Relaxed structures from a DFT study of these cases:
- tricarbonyl(2,3-dimethylbutadiene)ruthenium adsorbed on a full inhibitor layer of 3-hexyne (bound by hexyne → C6H9* + ½ H2; 2.8 per nm²) on bare TiN(100)
- the reaction Ru(dmbd)(CO)3 → Ru(dmbd)(CO)2* + CO* (Ru(dmbd)(CO)3 = tricarbonyl(2,3-dimethylbutadiene)ruthenium) at a full inhibitor layer of 3-hexyne (bound by hexyne → C6H9* + ½ H2; 2.8 per nm²) on bare TiN(100)
- tricarbonyl(2,3-dimethylbutadiene)ruthenium adsorbed on a full inhibitor layer of 3-hexyne (bound by hexyne → C6H9* + ½ H2; 2.8 per nm²), less one molecule per cell, on bare TiN(100)

They can include metastable forms and reference structures, such as a clean host or a free molecule. Learned potentials proposed many of the starting structures, and made any amorphous part.

A slab (C33H46N80O3RuTi80), relaxed in r2SCAN+rVV10 with the first 80 atoms held:
243
Lattice="13.3585 0 0 0 13.3585 0 0 0 27.5" pbc="T T F"
N 0 0 6
N 6.679 0 6
Ti 4.676 0.668 6
Ti 11.355 0.668 6
N 2.672 1.336 6
N 9.351 1.336 6
Ti 0.668 2.004 6
Ti 7.347 2.004 6
N 5.343 2.672 6
N 12.023 2.672 6
Ti 3.34 3.34 6
Ti 10.019 3.34 6
N 1.336 4.008 6
N 8.015 4.008 6
Ti 6.011 4.676 6
Ti 12.691 4.676 6
N 4.008 5.343 6
N 10.687 5.343 6
Ti 2.004 6.011 6
Ti 8.683 6.011 6
N 0 6.679 6
N 6.679 6.679 6
Ti 4.676 7.347 6
Ti 11.355 7.347 6
N 2.672 8.015 6
N 9.351 8.015 6
Ti 0.668 8.683 6
Ti 7.347 8.683 6
N 5.343 9.351 6
N 12.023 9.351 6
Ti 3.34 10.019 6
Ti 10.019 10.019 6
N 1.336 10.687 6
N 8.015 10.687 6
Ti 6.011 11.355 6
Ti 12.691 11.355 6
N 4.008 12.023 6
N 10.687 12.023 6
Ti 2.004 12.691 6
Ti 8.683 12.691 6
Ti 0 0 8.112
Ti 6.679 0 8.112
N 4.676 0.668 8.112
N 11.355 0.668 8.112
Ti 2.672 1.336 8.112
Ti 9.351 1.336 8.112
N 0.668 2.004 8.112
N 7.347 2.004 8.112
Ti 5.343 2.672 8.112
Ti 12.023 2.672 8.112
N 3.34 3.34 8.112
N 10.019 3.34 8.112
Ti 1.336 4.008 8.112
Ti 8.015 4.008 8.112
N 6.011 4.676 8.112
N 12.691 4.676 8.112
Ti 4.008 5.343 8.112
Ti 10.687 5.343 8.112
N 2.004 6.011 8.112
N 8.683 6.011 8.112
Ti 0 6.679 8.112
Ti 6.679 6.679 8.112
N 4.676 7.347 8.112
N 11.355 7.347 8.112
Ti 2.672 8.015 8.112
Ti 9.351 8.015 8.112
N 0.668 8.683 8.112
N 7.347 8.683 8.112
Ti 5.343 9.351 8.112
Ti 12.023 9.351 8.112
N 3.34 10.019 8.112
N 10.019 10.019 8.112
Ti 1.336 10.687 8.112
Ti 8.015 10.687 8.112
N 6.011 11.355 8.112
N 12.691 11.355 8.112
Ti 4.008 12.023 8.112
Ti 10.687 12.023 8.112
N 2.004 12.691 8.112
N 8.683 12.691 8.112
N 6.676 0 10.244
Ti 4.679 0.659 10.236
Ti 0.642 1.969 10.249
Ti 7.356 1.982 10.22
N 5.343 2.671 10.239
Ti 3.334 3.331 10.228
Ti 10.043 3.337 10.248
N 1.331 3.997 10.247
N 8.015 4.008 10.241
Ti 5.986 4.7 10.223
Ti 12.667 4.653 10.213
N 4.003 5.341 10.243
N 10.682 5.346 10.248
Ti 2.036 6.006 10.23
Ti 8.685 6.018 10.244
N 0.009 6.678 10.232
Ti 4.703 7.347 10.229
Ti 11.352 7.34 10.224
N 2.678 8.017 10.244
Ti 0.664 8.719 10.211
Ti 7.327 8.683 10.237
N 5.342 9.358 10.243
Ti 3.348 10.017 10.241
Ti 6.046 11.357 10.228
Ti 12.715 11.383 10.233
N 4.011 12.02 10.24
N 10.679 12.033 10.249
Ti 1.964 12.691 10.225
Ti 8.671 12.7 10.247
N 13.349 0.007 10.269
Ti 11.364 0.681 10.263
N 2.667 1.333 10.259
N 9.357 1.338 10.27
N 12.025 2.667 10.263
N 6.688 6.678 10.254
N 9.35 8.023 10.25
N 12.021 9.356 10.254
Ti 10.027 10.035 10.252
N 1.343 10.682 10.252
N 8.028 10.682 10.257
Ti 5.333 2.664 12.228
Ti 1.348 4.02 12.234
Ti 8.012 4.032 12.224
Ti 0.002 6.681 12.212
Ti 2.682 8.008 12.233
Ti 9.354 8.015 12.248
N 12.674 11.362 12.209
Ti 4.028 12.017 12.225
N 2.056 12.662 12.22
N 0.662 2.013 12.347
N 7.332 2.042 12.286
N 6.018 4.647 12.305
N 12.715 4.709 12.263
N 4.67 7.368 12.327
N 11.368 7.359 12.336
N 0.695 8.634 12.277
N 7.36 8.66 12.316
Ti 12.059 9.333 12.348
N 6.014 11.378 12.31
Ti 10.674 12.037 12.334
N 8.678 12.686 12.347
N 4.668 0.663 12.351
N 11.332 0.711 12.357
Ti 2.637 1.315 12.37
Ti 9.312 1.354 12.373
Ti 12.043 2.683 12.449
N 3.329 3.322 12.359
N 9.996 3.35 12.353
Ti 4.004 5.333 12.378
Ti 10.697 5.334 12.353
N 1.996 6.013 12.369
N 8.684 6.01 12.38
Ti 6.648 6.66 12.391
Ti 5.353 9.357 12.399
N 3.337 10.023 12.384
N 10.032 10.011 12.352
Ti 1.321 10.683 12.446
Ti 8.007 10.681 12.364
Ti 6.677 13.351 12.432
Ti 13.331 13.319 12.714
C 0.152 10.379 14.269
C 1.422 0.069 14.389
O 2.394 0.837 14.445
O 12.607 9.553 14.441
O 10.901 12.059 14.421
C 12.064 12.435 14.471
C 6.674 0.242 14.622
C 12.298 3.15 14.639
C 3.975 5.304 14.643
C 5.5 9.536 14.614
C 7.739 0.922 14.831
H 8.895 2.66 14.79
C 11.59 4.204 14.772
C 11.021 5.424 14.803
C 5.101 5.846 14.791
C 6.375 6.349 14.765
H 12.876 6.567 14.802
H 8.833 8.358 14.759
C 6.674 9.99 14.817
C 7.978 10.352 14.824
C 8.906 1.578 14.945
H 1.999 4.507 14.86
H 7.678 4.592 14.86
H 6.452 7.421 14.956
H 11.42 7.558 14.961
H 10.029 9.672 14.955
H 8.216 11.401 15.015
H 4.608 0.351 15.121
H 9.974 5.474 15.084
C 11.866 6.607 15.237
H 3.948 8.201 15.156
C 9.03 9.335 15.229
H 10.967 1.134 15.439
H 0.782 2.502 15.426
C 7.451 5.508 15.424
Ru 0.336 12.161 15.354
C 2.85 4.815 15.485
H 8.366 6.091 15.505
C 4.399 9.127 15.537
H 3.605 9.882 15.471
C 5.543 0.018 15.584
H 3.613 2.803 15.744
H 5.432 12.293 15.723
C 13.094 2.535 15.751
C 9.979 1.082 15.886
H 12.826 1.487 15.872
H 2.474 5.636 16.108
H 9.79 0.051 16.18
H 12.009 6.596 16.323
H 9.019 9.148 16.309
C 3.283 3.641 16.362
H 7.173 5.184 16.432
H 1.655 9.239 16.728
H 11.668 10.562 16.7
H 9.989 1.706 16.786
H 5.88 1.787 16.784
H 13.289 8.859 16.807
C 5.745 0.712 16.928
H 2.456 3.296 16.985
H 4.109 3.936 17.01
H 13.322 4.307 16.981
H 5.603 8.126 17.025
C 4.848 8.914 16.98
C 12.383 11.322 16.993
H 3.42 12.365 17.019
H 1.643 0.7 17.132
C 12.975 3.275 17.078
C 0.36 10.913 17.21
C 0.888 13.281 17.204
C 0.724 9.458 17.253
H 3.085 10.659 17.33
C 1.35 11.947 17.339
H 6.638 0.331 17.429
H 11.935 3.306 17.411
H 5.29 9.826 17.388
H 11.963 12.193 17.478
H 13.308 0.239 17.642
H 4.891 0.568 17.593
H 4.015 8.617 17.623
C 2.798 11.672 17.585
H 0.208 2.79 17.858
H 0.841 9.141 18.294
H 3.025 11.822 18.647
